Relaxed point defects in Ca3Sc4O9 (C2/m)

Each is one defect in a periodic cell, named by the atoms that it adds and removes. Nearby atoms may have rearranged, and its site needn't be the most stable one. Unless it was free, the lattice is the bulk crystal's, which may come from another functional.

One interstitial Cu atom (Ca21CuO63Sc28, charge +1), relaxed in r2SCAN:
113
Lattice="10.5337 0 0.0823 -2.6441 0 11.8016 5.2669 -10.9168 0.0411" pbc="T T T"
Ca 5.267 -10.899 0.042
Ca 10.545 -6.225 0.081
Ca 10.545 -3.108 0.085
O 8.929 -10.906 0.725
O 8.94 -7.803 0.702
O 3.672 -6.227 0.68
O 8.914 -4.667 0.668
O 3.67 -3.105 0.678
O 8.938 -1.53 0.702
O 14.199 -9.344 0.769
Sc 7.735 -6.305 1.453
Sc 2.49 -4.665 1.542
Sc 7.734 -3.029 1.456
Sc 2.472 -1.553 1.549
Sc 13.009 -10.876 1.638
Sc 7.74 -9.372 1.595
Sc 13.007 -7.78 1.629
O 6.382 -10.91 2.015
O 6.389 -7.791 2.001
O 6.326 -4.667 1.955
O 1.124 -3.112 1.975
O 6.389 -1.54 2
O 11.649 -9.34 2.054
O 11.658 -6.22 2.054
O 13.967 -10.907 3.439
Ca 5.115 -9.354 3.423
O 8.7 -9.343 3.396
O 3.422 -7.798 3.358
Ca 5.079 -6.26 3.425
O 8.729 -6.248 3.388
O 3.429 -4.665 3.359
Cu 7.588 -4.674 3.406
Ca 5.084 -3.072 3.428
O 8.725 -3.089 3.393
O 3.424 -1.535 3.356
Ca 10.386 -10.895 3.465
Ca 10.398 -7.792 3.465
Ca 10.472 -4.666 3.478
Ca 10.396 -1.543 3.471
O 6.423 -10.911 4.845
O 1.165 -3.112 4.814
O 11.69 -9.34 4.887
O 6.435 -7.785 4.857
O 11.697 -6.221 4.896
O 6.377 -4.664 4.911
O 6.433 -1.545 4.857
Sc 7.795 -9.376 5.228
Sc 2.551 -4.668 5.205
Sc 2.529 -1.554 5.196
Sc 13.064 -10.881 5.273
Sc 13.061 -7.781 5.281
Sc 7.813 -3.03 5.349
Sc 7.817 -6.302 5.353
O 3.941 -9.345 5.947
O 9.207 -10.906 5.988
O 9.202 -7.789 6.012
O 3.944 -6.225 5.959
O 9.2 -4.66 6.048
O 3.943 -3.106 5.955
O 9.205 -1.545 6.007
Sc 5.35 -10.909 6.717
Sc 5.342 -7.804 6.716
Sc 0.103 -3.114 6.688
Sc 5.346 -1.533 6.718
Sc 10.617 -9.345 6.759
Sc 10.631 -6.218 6.769
Sc 5.335 -4.663 6.757
O 11.987 -10.899 7.137
O 6.719 -9.353 7.092
O 11.986 -7.784 7.138
O 6.72 -6.238 7.125
O 1.465 -4.667 7.061
O 6.721 -3.095 7.126
O 1.458 -1.548 7.055
O 4.449 -10.9 8.543
Ca 8.024 -10.904 8.511
Ca 2.756 -9.345 8.468
O 4.443 -7.788 8.54
Ca 8.036 -7.797 8.529
Ca 2.76 -6.232 8.472
Ca 8.055 -4.665 8.532
Ca 2.76 -3.102 8.474
O 4.443 -1.545 8.541
Ca 8.037 -1.539 8.538
O 9.717 -9.352 8.585
O 9.717 -6.234 8.59
O 4.437 -4.666 8.563
O 9.72 -3.098 8.589
O 6.767 -9.351 9.917
O 6.767 -6.229 9.924
O 1.493 -4.666 9.866
O 6.769 -3.102 9.926
O 1.497 -1.549 9.877
O 12.035 -10.899 9.96
O 12.032 -7.785 9.96
Sc 5.405 -10.909 10.339
Sc 5.413 -7.805 10.322
Sc 5.438 -4.664 10.345
Sc 0.142 -3.104 10.302
Sc 5.414 -1.528 10.324
Sc 10.673 -9.342 10.382
Sc 10.679 -6.228 10.383
O 9.488 -10.902 11.249
O 4.22 -9.348 11.206
O 4.225 -6.241 11.224
O 9.485 -4.667 11.248
O 4.225 -3.09 11.227
O -1.053 -1.546 11.167
O 9.485 -7.786 11.253
Ca 2.61 -7.802 11.838
Ca 2.606 -4.665 11.806
Ca 2.607 -1.531 11.839
Ca 7.891 -9.351 11.882

One interstitial Cu atom (Ca21CuO63Sc28, charge +3, atomic moments summing to 1.8 μB), relaxed in r2SCAN:
113
Lattice="10.5337 0 0.0823 -2.6441 0 11.8016 5.2669 -10.9168 0.0411" pbc="T T T"
O 8.955 -10.915 0.729
O 14.219 -9.344 0.742
O 8.932 -7.795 0.725
O 3.665 -6.241 0.684
O 8.952 -4.694 0.7
O 3.69 -3.121 0.689
O 8.884 -1.561 0.67
Sc 7.731 -3.253 1.341
Sc 12.995 -10.784 1.383
Sc 2.474 -4.673 1.534
Sc 2.501 -1.56 1.518
Sc 7.74 -9.361 1.576
Sc 13.011 -7.753 1.635
Sc 7.744 -6.282 1.595
O 11.664 -9.365 2.025
O 6.381 -7.803 2.007
O 11.649 -6.233 2.048
O 6.398 -4.669 1.985
O 1.122 -3.113 1.961
O 6.332 -1.556 2.039
O 1.122 -0.006 1.961
O 3.441 -7.846 3.348
O 3.409 -4.717 3.349
Ca 5.159 -9.356 3.41
O 8.676 -9.319 3.39
Ca 5.111 -6.262 3.414
O 8.708 -6.189 3.389
Ca 5.033 -3.185 3.421
O 8.712 -3.035 3.385
Ca 0.053 -1.559 3.396
O 3.416 -1.559 3.351
Cu 7.615 -1.562 3.362
O 8.709 -0.086 3.381
Ca 10.301 -10.851 3.464
Ca 10.38 -7.773 3.455
Ca 10.429 -4.679 3.455
O 6.419 -7.808 4.837
O 1.168 -3.113 4.811
O 6.436 -1.559 4.798
O 1.168 -0.006 4.81
O 11.721 -9.372 4.893
O 11.688 -6.227 4.878
O 6.454 -4.663 4.853
Sc 7.79 -9.361 5.23
Sc 7.794 -6.283 5.214
Sc 2.525 -4.674 5.191
Sc 2.563 -1.561 5.205
Sc 13.062 -7.755 5.256
Sc 7.837 -3.238 5.427
Sc 13.103 -10.798 5.468
O 3.944 -6.236 5.933
O 3.964 -3.11 5.926
O 3.963 -0.01 5.926
O 3.939 -9.362 5.962
O 9.211 -7.802 5.974
O 9.206 -4.675 6.004
O 9.19 -1.56 6.03
Sc 10.597 -9.326 6.738
Sc 5.356 -7.8 6.719
Sc 5.331 -4.712 6.698
Sc 0.121 -3.111 6.695
Sc 0.12 -0.01 6.695
Sc 10.624 -6.238 6.759
Sc 5.296 -1.56 6.757
O 1.462 -4.68 7.048
O 6.729 -9.359 7.089
O 11.989 -7.798 7.12
O 6.722 -6.24 7.079
O 6.71 -3.102 7.104
O 1.478 -1.56 7.063
O 6.71 -0.019 7.103
O 4.453 -10.91 8.542
Ca 8.016 -10.907 8.52
Ca 2.781 -9.34 8.501
O 4.452 -7.79 8.536
Ca 8.025 -7.797 8.505
Ca 2.758 -6.241 8.464
O 4.441 -4.674 8.517
Ca 8.048 -4.699 8.542
Ca 2.75 -3.131 8.478
O 4.434 -1.56 8.539
Ca 8.061 -1.561 8.533
O 9.708 -9.364 8.558
O 9.719 -6.249 8.576
O 9.721 -3.128 8.583
O 6.764 -9.357 9.911
O 6.767 -6.24 9.91
O 1.497 -4.68 9.871
O 6.756 -3.122 9.914
O 1.512 -1.56 9.879
O 6.756 0 9.913
O 12.034 -7.799 9.951
Sc 5.411 -10.91 10.331
Sc 10.674 -9.321 10.322
Sc 5.406 -7.802 10.329
Sc 5.409 -4.72 10.282
Sc 0.145 -3.126 10.29
Sc 5.438 -1.562 10.319
Sc 10.674 -6.235 10.37
O 4.222 -9.361 11.205
O 9.498 -7.8 11.248
O 4.229 -6.237 11.205
O 9.491 -4.676 11.248
O 4.217 -3.133 11.227
O -1.036 -1.56 11.165
O 9.483 -10.905 11.267
Ca 2.629 -7.794 11.83
Ca 2.599 -4.711 11.824
Ca 2.596 -1.56 11.81
Ca -2.621 -0.008 11.784
Ca 7.865 -9.326 11.864
Ca 7.896 -6.245 11.871
Ca 7.915 -3.113 11.866

One interstitial Cu atom (Ca21CuO63Sc28, charge -1), loosely relaxed in r2SCAN:
113
Lattice="10.5337 0 0.0823 -2.6441 0 11.8016 5.2669 -10.9168 0.0411" pbc="T T T"
O 3.693 -6.236 0.649
O 8.96 -7.801 0.692
O 8.985 -4.683 0.712
O 8.988 -1.557 0.715
O 9.054 -10.905 0.836
O 14.25 -9.351 0.752
O 3.787 -3.131 0.795
Sc 2.474 -4.704 1.529
Sc 2.473 -1.559 1.533
Sc 13.067 -10.902 1.604
Sc 7.739 -9.335 1.57
Sc 13.047 -7.785 1.62
Sc 7.781 -6.253 1.577
Sc 7.802 -3.131 1.562
O 6.43 -4.714 1.933
O 11.693 -9.321 1.975
O 6.4 -7.791 1.987
O 11.665 -6.245 2.027
O 1.142 -3.118 1.951
O 6.419 -1.559 1.951
O 1.14 -0.002 1.952
Ca 10.32 -10.78 3.01
Ca 5.058 -3.26 2.973
O 3.442 -7.802 3.335
O 3.408 -4.719 3.335
O 13.974 -10.906 3.412
Ca 5.137 -9.359 3.426
O 8.674 -9.316 3.376
O 8.711 -6.23 3.375
O 8.709 -3.126 3.371
O 3.388 -1.561 3.36
Ca 10.407 -7.769 3.499
Ca 5.144 -6.267 3.463
Ca 10.404 -4.675 3.463
Ca 10.366 -1.559 3.451
Cu 4.697 -1.562 4.72
O 11.644 -9.367 4.838
O 6.379 -7.806 4.817
O 6.372 -4.666 4.797
O 1.077 -3.117 4.793
O 1.072 -0.002 4.793
O 11.649 -6.231 4.858
O 6.521 -1.559 4.902
Sc 7.802 -9.35 5.245
Sc 7.806 -6.244 5.229
Sc 2.531 -4.682 5.202
Sc 7.789 -3.147 5.215
Sc 13.053 -10.889 5.255
Sc 13.069 -7.789 5.27
Sc 2.337 -1.554 5.288
O 3.928 -6.229 5.937
O 3.914 -9.355 5.952
O 9.194 -7.807 5.977
O 9.18 -4.675 5.995
O 9.186 -1.555 6.006
O 3.874 -3.092 6.064
O 3.873 -0.036 6.062
Sc 5.281 -10.891 6.686
Sc 10.591 -9.353 6.692
Sc 5.336 -7.791 6.672
Sc 10.596 -6.245 6.713
Sc 5.325 -4.68 6.652
Sc 10.548 -3.147 6.726
O 1.468 -4.678 7.04
Sc 5.421 -1.559 6.983
O 6.735 -9.353 7.082
O 12.016 -7.8 7.116
O 6.747 -6.233 7.074
O 6.759 -3.134 7.13
O 1.402 -1.556 7.087
O 12.026 -10.902 7.171
Ca 8.012 -10.901 8.44
Ca 2.744 -9.339 8.409
Ca 8.031 -7.796 8.442
Ca 2.762 -6.237 8.397
Ca 2.743 -3.131 8.399
O 4.453 -7.798 8.534
O 4.461 -4.674 8.536
Ca 8.014 -4.693 8.453
Ca 8.08 -1.558 8.499
O 4.445 -10.901 8.566
O 9.728 -9.362 8.575
O 9.719 -6.238 8.577
O 9.712 -3.132 8.607
O 4.408 -1.559 8.675
O 6.776 -9.371 9.892
O 12.054 -7.792 9.941
O 6.786 -6.242 9.899
O 1.509 -4.662 9.852
O 6.793 -3.108 9.921
O 1.493 -1.557 9.871
O 6.791 -0.01 9.921
Sc 5.425 -10.907 10.306
Sc 10.7 -9.355 10.346
Sc 5.424 -7.79 10.305
Sc 10.693 -6.245 10.347
Sc 5.433 -4.678 10.305
Sc 0.159 -3.125 10.263
Sc 5.46 -1.56 10.407
O 4.266 -9.365 11.234
O 9.518 -7.788 11.224
O 4.252 -6.246 11.183
O 4.267 -3.135 11.239
O -0.984 -1.558 11.219
O 9.534 -10.9 11.279
O 9.532 -4.669 11.274
Ca 2.659 -10.905 11.828
Ca 7.923 -9.325 11.814
Ca 2.645 -7.792 11.819
Ca 2.657 -4.711 11.774
Ca 2.666 -1.56 11.772
Ca 7.911 -6.242 11.86
Ca 7.927 -3.128 11.87

One interstitial Cu atom (Ca21CuO63Sc28, atomic moments summing to 0.7 μB), loosely relaxed in r2SCAN:
113
Lattice="10.5337 0 0.0823 -2.6441 0 11.8016 5.2669 -10.9168 0.0411" pbc="T T T"
O 8.96 -7.801 0.693
O 3.692 -6.237 0.65
O 8.983 -4.682 0.713
O 8.988 -1.557 0.719
O 9.049 -10.907 0.831
O 14.248 -9.351 0.753
O 3.782 -3.129 0.79
Sc 2.474 -4.705 1.525
Sc 2.471 -1.559 1.532
Sc 13.065 -10.901 1.602
Sc 7.739 -9.334 1.567
Sc 13.047 -7.785 1.618
Sc 7.782 -6.252 1.575
Sc 7.799 -3.131 1.56
O 6.429 -4.714 1.936
O 6.417 -1.558 1.949
O 11.692 -9.321 1.978
O 6.401 -7.79 1.989
O 11.665 -6.246 2.03
O 1.142 -3.118 1.953
O 1.14 -0.002 1.954
Ca 10.313 -10.787 3.004
Ca 5.051 -3.252 2.965
O 3.443 -7.801 3.341
O 3.407 -4.719 3.34
O 13.976 -10.906 3.415
Ca 5.133 -9.357 3.412
O 8.674 -9.317 3.38
Ca 5.139 -6.265 3.448
O 8.71 -6.231 3.381
Ca 10.399 -4.677 3.45
O 8.71 -3.127 3.374
O 3.393 -1.561 3.364
Ca 10.363 -1.559 3.433
Ca 10.403 -7.771 3.485
Cu 4.698 -1.564 4.735
O 6.352 -10.915 4.835
O 11.661 -9.358 4.844
O 6.398 -7.804 4.821
O 6.391 -4.674 4.804
O 1.089 -3.12 4.794
O 11.668 -6.231 4.862
O 6.528 -1.559 4.892
Sc 13.048 -10.891 5.245
Sc 7.796 -9.351 5.234
Sc 7.799 -6.241 5.222
Sc 2.525 -4.681 5.192
Sc 7.783 -3.144 5.205
Sc 13.064 -7.793 5.262
Sc 2.332 -1.556 5.276
O 3.927 -6.229 5.937
O 3.916 -9.352 5.952
O 9.193 -7.807 5.978
O 9.181 -4.678 5.995
O 9.189 -1.555 6.007
O 3.873 -3.095 6.061
O 3.874 -0.033 6.059
Sc 5.283 -10.891 6.692
Sc 10.595 -9.354 6.699
Sc 5.344 -7.792 6.682
Sc 10.605 -6.244 6.722
Sc 5.33 -4.678 6.659
Sc 10.55 -3.145 6.732
O 1.452 -4.679 7.036
Sc 5.425 -1.559 6.997
O 6.719 -9.353 7.078
O 11.999 -7.799 7.114
O 6.729 -6.234 7.072
O 6.744 -3.137 7.125
O 1.389 -1.556 7.078
O 12.011 -10.899 7.166
Ca 2.748 -9.34 8.42
Ca 2.77 -6.237 8.413
Ca 2.744 -3.131 8.409
Ca 8.013 -10.901 8.45
O 4.453 -7.799 8.531
Ca 8.038 -7.797 8.458
O 4.461 -4.671 8.53
Ca 8.017 -4.694 8.464
Ca 8.087 -1.558 8.514
O 4.446 -10.901 8.562
O 9.729 -9.364 8.57
O 9.72 -6.237 8.573
O 9.714 -3.133 8.603
O 4.406 -1.559 8.676
O 6.777 -9.37 9.891
O 12.056 -7.794 9.941
O 6.787 -6.24 9.899
O 1.511 -4.664 9.85
O 6.794 -3.107 9.92
O 1.493 -1.557 9.865
O 6.793 -0.01 9.919
Sc 5.429 -10.907 10.31
Sc 10.699 -9.356 10.349
Sc 5.425 -7.789 10.309
Sc 5.432 -4.677 10.308
Sc 0.162 -3.126 10.268
Sc 10.694 -6.246 10.351
Sc 5.462 -1.559 10.413
O 4.267 -9.365 11.232
O 9.519 -7.789 11.223
O 4.253 -6.245 11.181
O 4.269 -3.133 11.239
O -0.984 -1.558 11.213
O 9.536 -10.901 11.28
O 9.533 -4.669 11.272
Ca 2.66 -10.904 11.83
Ca 7.923 -9.326 11.815
Ca 2.646 -7.793 11.822
Ca 2.657 -4.71 11.775
Ca 2.664 -1.559 11.768
Ca 7.911 -6.242 11.862
Ca 7.928 -3.128 11.872

One interstitial Cu atom (Ca21CuO63Sc28, charge +2, atomic moments summing to 0.9 μB), loosely relaxed in r2SCAN:
113
Lattice="10.5337 0 0.0823 -2.6441 0 11.8016 5.2669 -10.9168 0.0411" pbc="T T T"
O 8.931 -10.906 0.73
O 8.945 -7.809 0.697
O 3.677 -6.233 0.688
O 8.9 -4.668 0.664
O 3.68 -3.109 0.691
O 8.948 -1.538 0.715
O 14.198 -9.353 0.775
Sc 7.724 -6.335 1.378
Sc 7.732 -3.01 1.38
Sc 2.496 -4.67 1.532
Sc 2.474 -1.551 1.546
Sc 13.003 -10.875 1.64
Sc 7.738 -9.382 1.594
Sc 13.005 -7.787 1.623
O 6.378 -10.913 2.017
O 6.391 -7.791 1.993
O 6.339 -4.707 1.999
O 1.122 -3.113 1.969
O 6.395 -1.565 1.999
O 11.643 -9.344 2.058
O 11.656 -6.225 2.05
Ca 5.107 -9.359 3.419
O 8.7 -9.315 3.395
O 3.412 -7.808 3.355
Ca 5.057 -6.272 3.427
O 8.713 -6.172 3.358
O 3.419 -4.666 3.359
Cu 7.637 -4.662 3.394
O 8.716 -3.156 3.421
Ca 5.057 -3.06 3.431
O 3.415 -1.525 3.358
O 8.699 -0.018 3.398
Ca 10.376 -10.89 3.463
Ca 10.405 -7.783 3.457
Ca 10.556 -4.665 3.481
Ca 10.406 -1.549 3.467
O 6.416 -10.91 4.841
O 1.165 -3.108 4.817
O 11.681 -9.333 4.883
O 6.446 -7.767 4.856
O 11.698 -6.218 4.899
O 6.403 -4.63 4.87
O 6.442 -1.546 4.866
Sc 7.788 -9.377 5.224
Sc 2.559 -4.663 5.211
Sc 2.525 -1.548 5.199
Sc 13.058 -10.863 5.271
Sc 13.057 -7.783 5.278
Sc 7.824 -6.32 5.417
Sc 7.818 -3.003 5.427
O 3.944 -9.339 5.946
O 3.949 -6.218 5.945
O 9.206 -10.9 5.985
O 9.202 -7.779 6.005
O 3.948 -3.104 5.951
O 9.201 -1.538 6.019
O 9.193 -4.666 6.053
Sc 5.356 -10.902 6.724
Sc 5.337 -7.803 6.711
Sc 0.106 -3.107 6.696
Sc 5.333 -1.512 6.719
Sc 10.62 -9.341 6.765
Sc 10.642 -6.217 6.781
Sc 5.318 -4.656 6.753
O 11.986 -10.894 7.137
O 6.719 -9.343 7.09
O 11.991 -7.783 7.138
O 6.716 -6.216 7.121
O 1.466 -4.664 7.064
O 6.71 -3.094 7.139
O 1.458 -1.546 7.057
O 4.45 -10.897 8.543
Ca 8.019 -10.902 8.511
Ca 2.753 -9.347 8.474
O 4.44 -7.785 8.531
Ca 8.038 -7.798 8.545
Ca 2.756 -6.231 8.483
Ca 8.059 -4.664 8.544
Ca 2.753 -3.102 8.48
O 4.435 -1.546 8.54
O 9.714 -9.353 8.585
O 9.717 -6.235 8.592
O 4.434 -4.664 8.553
O 9.722 -3.099 8.592
Ca 8.043 -1.536 8.552
O 6.766 -9.352 9.916
O 6.762 -6.23 9.921
O 1.497 -4.669 9.876
O 6.759 -3.105 9.928
O 1.496 -1.551 9.879
O 12.031 -10.906 9.961
O 12.028 -7.79 9.959
Sc 5.402 -10.912 10.339
Sc 5.411 -7.817 10.304
Sc 5.438 -4.669 10.33
Sc 0.143 -3.107 10.301
Sc 5.412 -1.521 10.308
Sc 10.669 -9.346 10.38
Sc 10.68 -6.234 10.382
O 4.223 -9.349 11.206
O 4.216 -6.246 11.22
O 4.218 -3.095 11.236
O -1.048 -1.551 11.172
O 9.493 -10.91 11.255
O 9.486 -7.789 11.253
O 9.492 -4.67 11.253
Ca 2.627 -10.902 11.839
Ca 2.601 -7.818 11.832
Ca 2.6 -4.672 11.813
Ca 2.601 -1.524 11.837
Ca 7.894 -9.356 11.879
Ca 7.905 -6.227 11.876
Ca 7.909 -3.114 11.875
